Relaxed structures: InAs0.875Sb0.125/In0.1875Al0.8125As0.5Sb0.5 on In0.75Al0.25As(001)

Each layer is strained to the substrate's lattice, and an alloy is one quasirandom cell.

Bulk InAs0.875Sb0.125, strained in its (001) plane (InAs0.875Sb0.125), relaxed in r2SCAN+rVV10:
{"group": "C2", "cell": {"a": 11.962, "b": 11.962, "c": 12.641, "beta": 90.0}, "sites": [["As", "4c", 0.1229, 0.1256, 0.6229], ["As", "4c", 0.1229, 0.1246, 0.1271], ["As", "4c", 0.1244, 0.3729, 0.3771], ["As", "4c", 0.1244, 0.8775, 0.8725], ["As", "4c", 0.1255, 0.8771, 0.3771], ["As", "4c", 0.1261, 0.3724, 0.8731], ["As", "4c", 0.1272, 0.6245, 0.6228], ["In", "2a", 0, 0.0004, 0], ["In", "2a", 0, 0.4889, 0], ["In", "2b", 0, 0.0016, 0.5], ["In", "2b", 0, 0.5, 0.5], ["In", "4c", 0.0008, 0.2491, 0.7486], ["In", "4c", 0.0052, 0.755, 0.743], ["In", "4c", 0.2446, 0.9959, 0.7414], ["In", "4c", 0.2453, 0.255, 0.0074], ["In", "4c", 0.2492, 0.2493, 0.5015], ["In", "4c", 0.2498, 0.0001, 0.25], ["Sb", "4c", 0.1267, 0.6256, 0.1268]]}

A superlattice of the two layers (20 Al, 33 As, 28 In and 15 Sb atoms), relaxed in r2SCAN:
96
Lattice="8.4584 0 0 0 8.4584 0 0 0 36.8854" pbc="T T T"
In 0.102 4.236 0.716
In 4.139 4.322 0.69
In 4.206 8.399 0.791
In 0.034 8.455 0.869
Sb 6.34 4.253 2.348
As 2.13 4.253 2.368
As 2.143 8.444 2.416
As 6.327 8.441 2.367
In 2.148 2.13 3.929
In 6.314 2.038 3.992
In 2.115 6.337 3.979
In 6.349 6.427 4.045
As 0.017 2.108 5.475
As 4.215 2.109 5.559
As 0.019 6.355 5.568
As 4.215 6.354 5.57
In 0.012 0.04 7.08
In 4.219 0.004 7.129
In 0.001 4.195 7.072
In 4.233 4.229 7.121
As 2.093 0.031 8.652
As 6.367 0.029 8.653
As 2.096 4.202 8.664
As 6.367 4.201 8.661
In 6.435 6.345 10.171
In 2.031 6.362 10.159
In 2.11 2.097 10.258
In 6.349 2.113 10.27
As 0.008 2.095 11.832
As 4.221 2.07 11.822
As 0.012 6.37 11.823
Sb 4.225 6.37 11.829
In 0.074 4.234 13.348
In 8.445 0.003 13.439
In 4.13 4.125 13.414
In 4.25 0.085 13.545
As 2.087 0.021 15.025
As 2.091 4.203 15.029
Sb 6.344 4.207 15.039
As 6.378 0.029 15.095
In 2.087 2.102 16.614
In 2.131 6.35 16.557
In 6.315 6.41 16.696
In 6.358 2.057 16.76
As 4.173 2.076 18.242
As 0.04 6.265 18.161
As 4.175 6.38 18.235
As 0.044 2.179 18.264
Al 4.131 4.227 19.506
Al 4.182 -0.001 19.624
Al 0.102 4.256 19.585
In 0.029 8.414 19.69
Sb 6.306 4.236 21.016
As 2.157 4.252 21.001
As 2.236 8.44 21.138
As 6.208 8.436 21.063
Al 2.161 2.144 22.377
Al 6.289 2 22.469
Al 2.228 6.32 22.453
Al 6.197 6.44 22.512
Sb 0.023 2.145 23.932
Sb 8.452 6.302 23.899
As 4.201 6.374 23.973
Sb 4.192 2.084 24.065
Al 4.241 4.373 25.415
Al 8.42 4.24 25.525
Al 4.138 8.307 25.545
In 0.091 8.434 25.665
Sb 2.146 4.348 26.998
Sb 6.283 4.266 27.093
As 2.258 8.299 27.12
Sb 6.223 8.423 27.198
In 2.261 2.035 28.542
Al 6.179 2.146 28.682
Al 2.164 6.403 28.671
Al 6.324 6.312 28.778
As 0.049 6.288 30.014
Sb 8.412 2.188 30.093
As 4.207 6.354 30.133
As 4.278 2.106 30.232
Al 4.145 4.257 31.498
Al 0.131 4.377 31.561
Al 4.244 8.434 31.558
In 8.446 8.348 31.651
As 2.164 4.284 32.99
Sb 6.34 4.29 32.995
As 2.252 8.431 33.017
As 6.208 8.402 33.077
Al 2.145 2.114 34.29
Al 6.332 2.025 34.403
Al 2.253 6.375 34.423
Al 6.195 6.431 34.567
Sb 0.047 2.064 35.889
Sb 4.199 2.106 35.928
Sb 0.037 6.401 35.895
As 4.176 6.387 35.967
